Relaxed structures: P-4m2 AlInP2(100) [zincblende (110)] on Pbam Ca2SnO4(101)

3 cells of AlInP2(100) on 1 of Ca2SnO4(101), with [011] along [10-1]; the film is strained by −1.4% and −4.9% in the plane and +2.6% along its normal. The learned potential PET-MAD placed the film on the substrate, for up to three pairs of terminations. DFT then relaxed up to 6 Å on each side of the interface, with the rest of the substrate held and the rest of the film rigid, and the same atoms of each slab alone.

The interface (15 Al, 26 Ca, 15 In, 52 O, 30 P and 13 Sn atoms), relaxed in r2SCAN+rVV10:
151
Lattice="6.612 0 0 0 9.6804 0 0 0 51.84" pbc="T T F"
O 5.605 3.101 6.803
O 1.818 4.417 6.801
Ca 2.651 6.386 7.024
Ca 3.397 2.906 7.255
Sn 6.514 4.737 7.356
O 0.427 6.706 7.463
O 4.245 0.355 7.965
O 4.538 5.499 7.955
O 1.658 1.763 8.244
Ca 5.302 7.932 8.364
Ca 6 1.692 8.603
Sn 2.438 0.045 8.816
O 2.933 7.764 8.869
O 0.106 4.415 9.393
O 0.433 9.137 9.392
O 4.084 3.009 9.56
Ca 1.092 6.633 9.826
Sn 4.742 4.872 9.993
Ca 1.826 3.113 10.188
O 5.438 6.75 10.398
O 2.655 0.42 10.818
O 2.827 5.352 10.79
O 0.004 1.847 10.996
Ca 3.619 7.895 11.249
Sn 0.641 9.668 11.447
Ca 4.364 1.798 11.587
O 1.336 7.797 11.829
O 5.097 4.365 12.064
O 5.326 9.205 12.194
O 2.471 2.97 12.451
Ca 6.111 6.599 12.64
Sn 3.155 4.84 12.839
Ca 0.199 3.082 13.038
O 3.838 6.711 13.228
O 0.983 0.475 13.484
O 1.212 5.316 13.615
O 4.97 1.871 13.871
Ca 1.997 7.922 14.061
Sn 5.653 0 14.26
Ca 2.697 1.759 14.459
O 6.336 7.81 14.648
O 3.482 4.365 14.905
O 3.711 9.205 15.035
O 0.856 2.97 15.292
Ca 4.495 6.599 15.481
Sn 1.54 4.84 15.68
Ca 5.196 3.082 15.879
O 2.223 6.711 16.069
O 5.98 0.475 16.325
O 6.209 5.316 16.455
O 3.355 1.871 16.712
Ca 0.382 7.922 16.901
Sn 4.038 0 17.101
Ca 1.082 1.759 17.299
O 4.721 7.81 17.489
O 1.867 4.365 17.745
O 2.096 9.205 17.876
O 5.853 2.97 18.132
Ca 2.88 6.599 18.322
Sn 6.536 4.84 18.521
Ca 3.58 3.082 18.72
O 0.608 6.711 18.909
O 4.365 0.475 19.166
O 4.595 5.299 19.317
O 1.756 1.885 19.546
Ca 5.345 7.904 19.753
Sn 2.432 9.679 19.898
Ca 6.077 1.803 20.14
O 3.065 7.803 20.334
O 0.433 9.267 20.531
O 0.286 4.345 20.578
O 4.271 2.968 21.013
Ca 1.269 6.506 21.163
Sn 4.962 4.847 21.394
Ca 2.021 3.062 21.547
O 5.602 6.734 21.731
O 2.651 0.456 21.964
O 3.074 5.4 22.279
O 0.151 1.837 22.519
Sn 0.658 9.56 22.537
Ca 3.63 7.9 22.65
Ca 4.369 1.569 23.05
O 1.398 7.809 23.072
O 5.444 9.174 23.303
O 5.437 4.485 23.407
O 2.779 2.997 23.683
Ca 6.174 6.858 24.017
Sn 3.506 4.782 24.289
Ca 0.657 2.987 24.398
O 3.846 6.832 24.876
O 1.608 4.856 25.137
P 2.946 0.542 25.982
Al 3.05 7.755 26.206
P 5.128 3.943 26.322
P 0.733 7.445 26.468
Al 0.789 5.165 26.646
Al 4.744 1.677 26.848
In 1.896 1.432 28.228
P 3.896 7.276 28.426
P 1.684 3.974 28.483
In 4.051 4.791 28.502
P 6.087 0.859 28.552
In 6.255 8.03 28.568
P 2.949 0.659 30.448
P 5.19 3.888 30.542
Al 0.752 4.722 30.534
Al 2.957 7.973 30.498
Al 5.111 1.552 30.58
P 0.806 7.078 30.567
P 6.098 0.81 32.585
In 1.859 1.54 32.588
P 1.69 4.037 32.585
In 4.063 4.766 32.588
P 3.894 7.264 32.585
In 6.267 7.993 32.588
P 2.99 0.634 34.639
Al 5.142 1.515 34.636
P 5.194 3.861 34.639
Al 0.734 4.742 34.636
P 0.786 7.088 34.639
Al 2.938 7.969 34.636
P 6.098 0.81 36.688
In 1.859 1.54 36.691
P 1.69 4.037 36.688
In 4.063 4.766 36.691
P 3.894 7.264 36.688
In 6.267 7.993 36.691
P 2.99 0.634 38.742
Al 5.142 1.515 38.74
P 5.194 3.861 38.742
Al 0.734 4.742 38.74
P 0.786 7.088 38.742
Al 2.938 7.969 38.74
P 6.078 0.827 40.808
In 1.845 1.557 40.758
P 1.67 4.054 40.808
In 4.05 4.784 40.758
P 3.874 7.281 40.808
In 6.254 8.01 40.758
P 2.972 0.648 42.826
P 5.176 3.875 42.826
P 0.768 7.102 42.826
Al 5.128 1.523 42.9
Al 0.72 4.75 42.9
Al 2.924 7.977 42.9
In 1.526 1.791 44.479
In 3.731 5.018 44.479
In 5.934 8.245 44.479
P 5.913 0.947 45.065
P 1.506 4.174 45.065
P 3.709 7.401 45.065

The strained slab of P-4m2 AlInP2(100) [zincblende (110)] alone (15 Al, 15 In and 30 P atoms), relaxed in r2SCAN+rVV10:
60
Lattice="6.612 0 0 0 9.6804 0 0 0 32" pbc="T T F"
P 2.896 0.722 6.541
P 5.1 3.948 6.54
P 0.692 7.175 6.541
Al 4.846 1.746 7.249
Al 0.438 4.973 7.248
Al 2.643 8.2 7.25
In 6.291 7.975 8.75
In 1.883 1.522 8.75
In 4.087 4.749 8.75
P 6.124 0.794 8.945
P 1.716 4.021 8.944
P 3.919 7.248 8.945
P 2.974 0.661 10.896
P 5.178 3.888 10.896
P 0.77 7.114 10.896
Al 5.135 1.535 10.963
Al 0.727 4.761 10.963
Al 2.931 7.988 10.963
P 6.104 0.807 12.98
In 1.865 1.536 12.983
P 1.697 4.034 12.98
In 4.069 4.763 12.983
P 3.901 7.261 12.98
In 6.274 7.99 12.983
P 2.997 0.631 15.034
Al 5.148 1.512 15.031
P 5.201 3.857 15.034
Al 0.74 4.739 15.031
P 0.793 7.084 15.034
Al 2.944 7.965 15.031
P 6.104 0.807 17.083
In 1.865 1.536 17.086
P 1.697 4.034 17.083
In 4.069 4.763 17.086
P 3.901 7.261 17.083
In 6.274 7.99 17.086
P 2.997 0.631 19.138
Al 5.148 1.512 19.135
P 5.201 3.857 19.138
Al 0.74 4.739 19.135
P 0.793 7.084 19.138
Al 2.944 7.965 19.135
P 6.084 0.824 21.203
In 1.852 1.553 21.153
P 1.676 4.051 21.203
In 4.056 4.78 21.153
P 3.88 7.278 21.203
In 6.26 8.007 21.153
P 2.978 0.645 23.221
P 5.182 3.871 23.221
P 0.775 7.098 23.221
Al 5.134 1.52 23.296
Al 0.726 4.747 23.296
Al 2.93 7.974 23.296
In 1.533 1.788 24.874
In 3.737 5.014 24.874
In 5.941 8.241 24.874
P 5.92 0.944 25.46
P 1.512 4.17 25.46
P 3.716 7.397 25.46

The interface (15 Al, 26 Ca, 15 In, 52 O, 30 P and 13 Sn atoms), relaxed in r2SCAN+rVV10:
151
Lattice="6.612 0 0 0 9.6804 0 0 0 51.84" pbc="T T F"
O 5.605 3.101 6.699
O 1.818 4.417 6.697
Ca 2.651 6.386 6.92
Ca 3.397 2.906 7.151
Sn 6.514 4.737 7.252
O 0.427 6.706 7.359
O 4.245 0.355 7.862
O 4.538 5.499 7.851
O 1.658 1.763 8.14
Ca 5.302 7.932 8.26
Ca 6 1.692 8.499
Sn 2.438 0.045 8.712
O 2.933 7.764 8.765
O 0.106 4.415 9.289
O 0.433 9.137 9.288
O 4.084 3.009 9.456
Ca 1.092 6.633 9.722
Sn 4.742 4.872 9.889
Ca 1.826 3.113 10.084
O 5.438 6.75 10.294
O 2.655 0.42 10.714
O 2.827 5.352 10.686
O 0.004 1.847 10.892
Ca 3.619 7.895 11.145
Sn 0.641 9.668 11.344
Ca 4.364 1.798 11.483
O 1.336 7.797 11.725
O 5.097 4.365 11.96
O 5.326 9.205 12.09
O 2.471 2.97 12.347
Ca 6.111 6.599 12.536
Sn 3.155 4.84 12.735
Ca 0.199 3.082 12.934
O 3.838 6.711 13.124
O 0.983 0.475 13.38
O 1.212 5.316 13.511
O 4.97 1.871 13.767
Ca 1.997 7.922 13.957
Sn 5.653 0 14.156
Ca 2.697 1.759 14.355
O 6.336 7.81 14.544
O 3.482 4.365 14.801
O 3.711 9.205 14.931
O 0.856 2.97 15.188
Ca 4.495 6.599 15.377
Sn 1.54 4.84 15.576
Ca 5.196 3.082 15.775
O 2.223 6.711 15.965
O 5.98 0.475 16.221
O 6.209 5.316 16.351
O 3.355 1.871 16.608
Ca 0.382 7.922 16.797
Sn 4.038 0 16.997
Ca 1.082 1.759 17.195
O 4.721 7.81 17.385
O 1.867 4.365 17.642
O 2.096 9.205 17.772
O 5.853 2.97 18.028
Ca 2.88 6.599 18.218
Sn 6.536 4.84 18.417
Ca 3.58 3.082 18.616
O 0.608 6.711 18.805
O 4.365 0.475 19.062
O 4.599 5.306 19.204
O 1.749 1.884 19.438
Ca 5.346 7.896 19.652
Sn 2.432 0.005 19.802
Ca 6.077 1.791 20.027
O 3.075 7.814 20.232
O 0.435 9.252 20.449
O 0.271 4.348 20.474
O 4.261 2.954 20.889
Ca 1.271 6.543 21.058
Sn 4.951 4.836 21.272
Ca 2 3.07 21.439
O 5.61 6.712 21.66
O 2.647 0.481 21.865
O 3.032 5.355 22.058
O 0.153 1.867 22.398
Sn 0.652 9.583 22.457
Ca 3.677 7.938 22.551
Ca 4.373 1.647 22.9
O 1.415 7.846 23.009
O 5.432 9.258 23.222
O 5.327 4.388 23.302
O 2.719 2.989 23.628
Ca 6.27 6.703 23.94
Sn 3.379 4.836 24.087
Ca 0.563 3.065 24.277
O 3.916 6.767 24.598
O 1.417 5.085 24.736
P 2.533 0.693 26.131
In 2.937 7.818 26.19
P 4.912 4.037 26.326
P 0.452 7.552 26.524
In 0.616 5.132 26.729
In 4.699 1.597 26.791
Al 1.761 1.362 28.325
P 1.84 3.751 28.414
Al 3.991 4.694 28.445
P 4.018 7.041 28.382
P 6.167 0.628 28.528
Al 6.165 7.952 28.575
P 2.671 0.747 30.47
P 4.917 4.015 30.519
In 0.708 4.673 30.489
In 2.903 7.921 30.468
In 5.033 1.53 30.578
P 0.529 7.178 30.569
P 6.211 0.581 32.57
Al 1.751 1.462 32.567
P 1.803 3.808 32.57
Al 3.955 4.689 32.567
P 4.007 7.035 32.57
Al 6.159 7.916 32.567
P 2.707 0.758 34.619
In 5.08 1.487 34.622
P 4.911 3.984 34.619
In 0.672 4.713 34.622
P 0.503 7.211 34.619
In 2.876 7.94 34.622
P 6.211 0.581 36.673
Al 1.751 1.462 36.671
P 1.803 3.808 36.673
Al 3.955 4.689 36.671
P 4.007 7.035 36.673
Al 6.159 7.916 36.671
P 2.707 0.758 38.723
In 5.08 1.487 38.726
P 4.911 3.984 38.723
In 0.672 4.713 38.726
P 0.503 7.211 38.723
In 2.876 7.94 38.726
Al 1.738 1.484 40.74
Al 3.942 4.71 40.74
Al 6.146 7.937 40.74
P 6.189 0.61 40.81
P 1.781 3.836 40.81
P 3.985 7.063 40.81
P 2.727 0.744 42.758
P 4.931 3.97 42.758
P 0.523 7.197 42.758
In 5.098 1.471 42.956
In 0.691 4.698 42.956
In 2.894 7.925 42.956
Al 1.452 1.696 44.456
Al 3.656 4.923 44.456
Al 5.86 8.15 44.456
P 6.115 0.67 45.165
P 1.707 3.897 45.165
P 3.911 7.124 45.165

The strained slab of P-4m2 AlInP2(100) [zincblende (110)] alone (15 Al, 15 In and 30 P atoms), relaxed in r2SCAN+rVV10:
60
Lattice="6.612 0 0 0 9.6804 0 0 0 32" pbc="T T F"
P 2.536 0.888 6.53
P 4.74 4.114 6.53
P 0.332 7.341 6.53
In 4.772 1.724 7.097
In 0.363 4.951 7.097
In 2.567 8.178 7.097
Al 1.762 1.46 8.693
Al 3.966 4.686 8.693
Al 6.17 7.913 8.693
P 6.209 0.589 8.769
P 1.801 3.816 8.769
P 4.005 7.043 8.769
P 2.694 0.772 10.795
In 5.077 1.499 10.835
P 4.898 3.999 10.795
In 0.669 4.726 10.835
P 0.49 7.226 10.795
In 2.873 7.953 10.835
P 6.219 0.581 12.865
Al 1.759 1.463 12.862
P 1.811 3.808 12.865
Al 3.963 4.689 12.862
P 4.015 7.035 12.865
Al 6.167 7.916 12.862
P 2.715 0.758 14.914
In 5.088 1.487 14.917
P 4.919 3.985 14.914
In 0.68 4.714 14.917
P 0.511 7.211 14.914
In 2.884 7.941 14.917
P 6.219 0.581 16.968
Al 1.759 1.463 16.966
P 1.811 3.808 16.968
Al 3.963 4.689 16.966
P 4.015 7.035 16.968
Al 6.167 7.916 16.966
P 2.715 0.758 19.018
In 5.088 1.487 19.021
P 4.919 3.985 19.018
In 0.68 4.714 19.021
P 0.511 7.211 19.018
In 2.884 7.941 19.021
Al 1.746 1.484 21.035
Al 3.95 4.711 21.035
Al 6.154 7.938 21.035
P 6.197 0.61 21.106
P 1.788 3.837 21.106
P 3.993 7.063 21.106
P 2.735 0.744 23.054
P 4.939 3.97 23.054
P 0.531 7.197 23.054
In 5.106 1.472 23.251
In 0.698 4.698 23.251
In 2.902 7.925 23.251
Al 1.46 1.696 24.752
Al 3.664 4.923 24.752
Al 5.868 8.15 24.752
P 6.123 0.67 25.46
P 1.715 3.897 25.46
P 3.919 7.124 25.46
